Relaxed point defects in CaGa2SiO6 (P-1)

Each is one defect in a periodic cell, named by the atoms that it adds and removes. Nearby atoms may have rearranged, and its site needn't be the most stable one. Unless it was free, the lattice is the bulk crystal's, which may come from another functional.

F in place of one O atom (Ca8FGa16O47Si8, charge +1), loosely relaxed in r2SCAN:
80
Lattice="-6.3698 -5.4886 -5.1799 -6.7964 5.4876 5.18 -4.7813 7.6371 -5.1834" pbc="T T T"
O -8.891 3.866 -7.988
O -10.592 1.451 -7.105
O -12.086 3.914 -6.851
Ga -9.376 2.689 -6.708
Ga -12.401 1.993 -6.48
Ca -9.321 5.841 -6.47
Si -12.71 5.314 -6.306
F -7.696 2.015 -6.103
O -11.586 6.399 -5.807
O -9.641 3.644 -5.18
O -8.041 -1.51 -5.135
O -13.817 5.023 -5.139
O -7.257 5.027 -5.146
O -6.132 -4.26 -4.561
O -5.377 2.318 -4.593
O -11.907 2.295 -4.548
O -9.286 6.79 -4.354
O -10.096 0.209 -4.323
O -15.893 6.782 -4.331
Si -5.003 -3.18 -4.075
Si -4.211 3.37 -4.071
Si -10.782 3.36 -4.027
Ca -8.383 -3.653 -3.913
Ga -5.362 0.123 -3.867
Ca -14.178 2.916 -3.898
Ga -11.111 6.682 -3.894
Ga -4.562 6.652 -3.903
Ca -7.595 2.958 -3.839
Ga -8.555 -0.457 -3.671
Ga -14.338 6.116 -3.717
Ga -7.752 6.122 -3.703
O -5.595 -1.782 -3.513
O -11.357 4.774 -3.493
O -4.812 4.758 -3.499
O -7.165 0.665 -3.276
O -6.347 7.199 -3.257
O -12.937 7.182 -3.199
O -9.882 2.773 -2.782
O -3.322 2.763 -2.829
O -9.08 9.342 -2.814
O -8.82 -1.738 -2.376
O -14.669 4.903 -2.36
O -8.049 4.867 -2.379
O -10.718 6.975 -1.953
O -11.593 0.435 -1.924
O -5.02 0.443 -1.932
O -13.137 2.904 -1.687
O -6.583 2.868 -1.676
O -12.401 9.388 -1.695
Ga -10.18 1.498 -1.482
Ga -3.603 1.513 -1.499
Ga -9.351 8.093 -1.497
Ga -13.39 0.968 -1.321
Ga -6.813 0.952 -1.304
Ca -10.339 4.706 -1.269
Ca -3.786 4.679 -1.269
Ga -12.447 7.487 -1.325
Ca -9.547 11.288 -1.291
Si -13.759 4.293 -1.132
Si -7.167 4.276 -1.117
Si -12.957 10.811 -1.138
O -2.049 0.86 -0.868
O -8.635 0.829 -0.846
O -7.836 7.415 -0.83
O -12.659 5.433 -0.65
O -6.026 5.344 -0.624
O -11.811 11.87 -0.642
O -4.112 2.583 -0.051
O -9.917 9.157 -0.064
O -10.681 2.588 -0.041
O -8.272 3.985 0.043
O -6.346 1.211 0.638
O -10.337 5.701 0.851
Si -5.204 2.29 1.124
Ca -8.594 1.846 1.267
Ga -5.559 5.606 1.313
Ga -8.776 5.059 1.495
O -5.801 3.69 1.683
O -7.365 6.138 1.922
O -9.062 3.776 2.796

F in place of one O atom (Ca8FGa16O47Si8, charge -1), loosely relaxed in r2SCAN:
80
Lattice="-6.3698 -5.4886 -5.1799 -6.7964 5.4876 5.18 -4.7813 7.6371 -5.1834" pbc="T T T"
O -8.855 3.885 -8.01
O -10.457 1.557 -7.125
O -12.1 3.964 -6.87
Ga -8.783 2.449 -6.684
Ga -12.29 2.06 -6.499
Ca -9.337 5.721 -6.468
Si -12.711 5.353 -6.309
O -11.56 6.418 -5.826
O -9.545 3.584 -5.261
F -8.442 1.107 -5.195
O -8.054 -1.565 -5.135
O -13.803 5.042 -5.137
O -7.2 5.038 -5.138
O -11.87 2.299 -4.584
O -5.39 2.345 -4.558
O -6.133 -4.234 -4.543
O -15.863 6.783 -4.41
O -9.255 6.782 -4.338
O -10.259 -0.11 -4.18
Si -4.977 -3.178 -4.055
Si -10.68 3.33 -4.121
Si -4.213 3.381 -4.05
Ca -8.395 -3.625 -3.871
Ga -5.357 0.137 -3.868
Ca -14.151 2.944 -3.939
Ga -11.083 6.677 -3.885
Ga -4.491 6.725 -3.852
Ca -7.591 2.882 -3.847
Ga -8.558 -0.415 -3.723
Ga -7.705 6.124 -3.696
Ga -14.332 6.152 -3.71
O -11.249 4.747 -3.558
O -5.567 -1.77 -3.512
O -4.763 4.798 -3.483
O -12.876 7.192 -3.375
O -7.125 0.592 -3.164
O -6.302 7.206 -3.244
O -9.848 2.71 -2.837
O -3.324 2.769 -2.803
O -9.118 9.361 -2.8
O -8.814 -1.696 -2.368
O -14.653 4.883 -2.388
O -8.057 4.854 -2.396
O -11.646 0.445 -1.902
O -4.97 0.415 -1.914
O -10.829 7.017 -1.934
O -6.606 2.847 -1.659
O -13.159 2.896 -1.712
O -12.289 9.51 -1.737
Ga -10.201 1.485 -1.499
Ga -3.616 1.535 -1.461
Ga -9.402 8.068 -1.492
Ga -12.763 7.62 -1.408
Ga -6.806 0.889 -1.275
Ga -13.405 0.992 -1.281
Ca -10.402 4.72 -1.307
Ca -9.557 11.284 -1.315
Ca -3.764 4.778 -1.229
Si -13.777 4.276 -1.127
Si -7.182 4.265 -1.13
Si -12.924 10.874 -1.139
O -7.8 7.48 -0.895
O -8.655 0.858 -0.828
O -2.055 0.904 -0.822
O -6.05 5.335 -0.631
O -12.671 5.376 -0.629
O -11.803 11.942 -0.623
O -10.717 2.611 -0.089
O -4.151 2.608 -0.03
O -8.3 4.004 0.03
O -9.895 9.145 -0.034
O -6.339 1.19 0.621
O -10.344 5.731 0.805
Si -5.245 2.294 1.133
Ca -8.597 1.872 1.264
Ga -5.66 5.542 1.339
Ga -8.815 5.075 1.48
O -5.958 3.635 1.697
O -7.407 6.156 1.919
O -9.073 3.838 2.821

F in place of one O atom (Ca8FGa16O47Si8, charge -3), relaxed in r2SCAN:
80
Lattice="-6.3698 -5.4886 -5.1799 -6.7964 5.4876 5.18 -4.7813 7.6371 -5.1834" pbc="T T T"
O -8.834 3.857 -8.065
O -10.385 1.535 -7.12
O -12.019 4.011 -6.86
Ga -8.734 2.441 -6.685
Ga -12.207 2.083 -6.497
Ca -9.38 5.679 -6.511
Si -12.738 5.365 -6.337
Si -6.24 5.461 -6.243
O -11.643 6.474 -5.874
O -9.517 3.575 -5.28
F -8.435 1.118 -5.174
O -13.811 5.048 -5.153
O -8.06 -1.585 -5.148
O -7.262 5.186 -5.034
O -6.13 -4.207 -4.569
O -9.425 6.726 -4.606
O -11.748 2.22 -4.545
O -5.376 2.311 -4.546
O -15.904 6.743 -4.445
O -10.27 -0.17 -4.209
Si -4.97 -3.169 -4.084
Si -10.631 3.323 -4.116
Ca -8.397 -3.66 -3.861
Ga -5.357 0.15 -3.893
Ca -14.151 2.972 -3.904
Ca -7.531 2.971 -3.868
Ga -11.136 6.716 -3.905
Ga -4.519 6.665 -3.852
Ga -8.563 -0.41 -3.747
Ga -14.361 6.156 -3.745
O -11.275 4.724 -3.592
O -4.66 4.735 -3.557
O -5.561 -1.774 -3.519
O -12.957 7.256 -3.454
Ga -8.012 6.386 -3.423
O -7.133 0.58 -3.172
O -6.237 7.192 -3.215
O -9.802 2.731 -2.825
O -3.273 2.725 -2.84
O -9.131 9.437 -2.825
O -8.833 -1.718 -2.411
O -8.013 4.737 -2.423
O -14.63 4.904 -2.38
O -4.972 0.419 -1.964
O -10.974 7.063 -1.965
O -11.628 0.438 -1.918
O -13.167 2.87 -1.723
Ga -9.134 7.794 -1.743
O -12.389 9.589 -1.687
O -6.573 2.804 -1.649
Ga -10.202 1.498 -1.51
Ga -3.617 1.514 -1.48
Ga -12.742 7.685 -1.44
Ga -6.808 0.869 -1.284
Ga -13.404 0.952 -1.281
Ca -3.76 4.741 -1.262
Ca -10.385 4.785 -1.35
Ca -9.643 11.16 -1.319
Si -13.769 4.248 -1.127
Si -7.165 4.222 -1.137
O -8.661 0.892 -0.831
O -2.056 0.929 -0.81
O -7.575 7.621 -0.681
O -12.651 5.302 -0.609
O -6.022 5.28 -0.649
O -11.835 11.986 -0.642
O -10.721 2.644 -0.118
O -4.176 2.616 -0.083
O -9.843 8.982 -0.15
O -8.289 3.999 0.034
O -6.368 1.237 0.616
O -10.337 5.716 0.774
Si -10.922 8.797 1.04
Si -5.251 2.328 1.11
Ca -8.588 1.926 1.257
Ga -5.659 5.579 1.311
Ga -8.81 5.085 1.47
O -5.993 3.661 1.667
O -7.41 6.153 1.934
O -9.137 3.893 2.839

F in place of one O atom (Ca8FGa16O47Si8, charge -2, atomic moments summing to 0.8 μB), loosely relaxed in r2SCAN:
80
Lattice="-6.3698 -5.4886 -5.1799 -6.7964 5.4876 5.18 -4.7813 7.6371 -5.1834" pbc="T T T"
O -8.857 3.918 -8.022
O -10.572 1.554 -7.128
Ga -8.797 2.342 -6.826
O -12.186 3.978 -6.808
Ga -12.336 2.058 -6.494
Ca -9.363 5.692 -6.484
Ca -10.112 -0.69 -6.4
Si -12.775 5.386 -6.247
O -11.572 6.427 -5.837
O -9.526 3.512 -5.315
F -8.422 1.06 -5.238
O -7.192 5.02 -5.158
O -8.045 -1.597 -5.106
O -13.85 5.147 -5.054
O -11.866 2.273 -4.572
O -6.155 -4.209 -4.524
O -15.958 6.769 -4.476
O -5.321 2.291 -4.395
O -9.273 6.76 -4.371
O -10.254 -0.096 -4.184
Si -10.649 3.296 -4.155
Si -4.986 -3.158 -4.061
Si -4.177 3.369 -3.983
Ga -5.342 0.162 -3.878
Ca -7.557 2.841 -3.926
Ca -14.12 3.005 -3.913
Ga -11.094 6.659 -3.894
Ca -8.404 -3.617 -3.845
Ga -4.547 6.717 -3.85
Ga -8.558 -0.425 -3.715
Ga -7.731 6.102 -3.725
O -11.211 4.719 -3.596
O -5.565 -1.757 -3.493
O -4.758 4.789 -3.459
Ga -14.453 6.303 -3.534
O -12.843 7.218 -3.408
O -6.367 7.217 -3.26
O -7.13 0.578 -3.164
O -9.823 2.684 -2.861
O -9.127 9.35 -2.788
O -3.259 2.793 -2.742
O -14.615 4.819 -2.372
O -8.052 4.838 -2.414
O -8.857 -1.68 -2.337
O -11.642 0.436 -1.907
O -4.961 0.416 -1.914
O -10.795 6.993 -1.943
O -12.218 9.577 -1.772
O -13.158 2.84 -1.697
O -6.599 2.834 -1.674
Ga -10.203 1.481 -1.507
Ga -9.405 8.063 -1.464
Ga -3.609 1.53 -1.443
Ga -12.728 7.668 -1.427
Ga -6.802 0.887 -1.281
Ga -13.414 0.958 -1.268
Ca -10.403 4.707 -1.317
Ca -9.577 11.27 -1.295
Si -12.929 10.891 -1.159
Si -13.76 4.225 -1.103
Si -7.18 4.245 -1.148
O -7.814 7.47 -0.855
O -8.651 0.88 -0.832
O -2.063 0.892 -0.791
O -12.617 5.261 -0.595
O -6.058 5.312 -0.628
O -11.843 11.983 -0.63
O -10.733 2.614 -0.106
O -4.142 2.614 -0.016
O -8.298 3.986 0.016
O -9.896 9.128 -0.003
O -6.33 1.209 0.609
O -10.321 5.727 0.793
Si -5.243 2.302 1.14
Ca -8.594 1.865 1.255
Ga -5.658 5.561 1.333
Ga -8.8 5.073 1.462
O -5.946 3.649 1.694
O -7.408 6.155 1.921
O -9.089 3.848 2.811

F in place of one O atom (Ca8FGa16O47Si8, atomic moments summing to 0.7 μB), loosely relaxed in r2SCAN:
80
Lattice="-6.3698 -5.4886 -5.1799 -6.7964 5.4876 5.18 -4.7813 7.6371 -5.1834" pbc="T T T"
O -8.903 3.92 -8.013
O -10.681 1.478 -7.143
Ga -9.123 2.441 -6.887
O -12.194 3.974 -6.825
Ga -12.387 2.058 -6.493
Ca -9.378 5.735 -6.483
Si -12.783 5.378 -6.263
F -7.459 1.973 -5.837
O -11.608 6.439 -5.823
O -9.589 3.483 -5.318
O -8.025 -1.509 -5.117
O -7.262 5.025 -5.138
O -13.853 5.143 -5.062
O -6.154 -4.227 -4.573
O -11.899 2.277 -4.552
O -5.299 2.282 -4.559
O -15.982 6.773 -4.43
O -9.308 6.775 -4.39
O -10.1 0.198 -4.339
Si -5.01 -3.16 -4.094
Si -10.694 3.304 -4.127
Si -4.173 3.369 -4.059
Ca -8.384 -3.619 -3.904
Ga -5.344 0.133 -3.87
Ca -14.13 2.976 -3.895
Ga -11.117 6.654 -3.901
Ga -4.612 6.665 -3.899
Ca -7.555 2.971 -3.819
Ga -8.557 -0.438 -3.674
Ga -7.779 6.131 -3.712
O -11.248 4.732 -3.582
Ga -14.46 6.246 -3.589
O -5.614 -1.763 -3.535
O -4.82 4.745 -3.509
O -7.156 0.662 -3.259
O -6.402 7.236 -3.285
O -12.888 7.17 -3.183
O -9.828 2.738 -2.838
O -3.291 2.773 -2.81
O -9.08 9.339 -2.821
O -14.657 4.857 -2.356
O -8.044 4.875 -2.371
O -8.882 -1.678 -2.348
O -10.678 6.957 -1.95
O -11.595 0.441 -1.942
O -5.005 0.432 -1.931
O -13.133 2.889 -1.688
O -6.576 2.863 -1.669
O -12.382 9.396 -1.678
Ga -10.18 1.503 -1.504
Ga -3.6 1.511 -1.492
Ga -9.327 8.091 -1.492
Ga -6.809 0.935 -1.297
Ga -13.394 0.968 -1.32
Ca -10.336 4.68 -1.303
Ca -3.791 4.714 -1.281
Ga -12.401 7.483 -1.307
Ca -9.572 11.288 -1.294
Si -13.745 4.277 -1.123
Si -7.166 4.267 -1.109
Si -12.971 10.812 -1.135
O -2.049 0.873 -0.857
O -8.638 0.862 -0.833
O -7.813 7.43 -0.814
O -12.613 5.384 -0.66
O -11.844 11.888 -0.65
O -6.026 5.318 -0.611
O -10.71 2.608 -0.087
O -4.112 2.597 -0.052
O -9.893 9.158 -0.062
O -8.273 3.968 0.046
O -6.345 1.227 0.635
O -10.323 5.684 0.831
Si -5.205 2.299 1.121
Ca -8.6 1.84 1.279
Ga -5.563 5.623 1.3
Ga -8.774 5.055 1.493
O -5.805 3.694 1.686
O -7.373 6.143 1.919
O -9.067 3.771 2.794
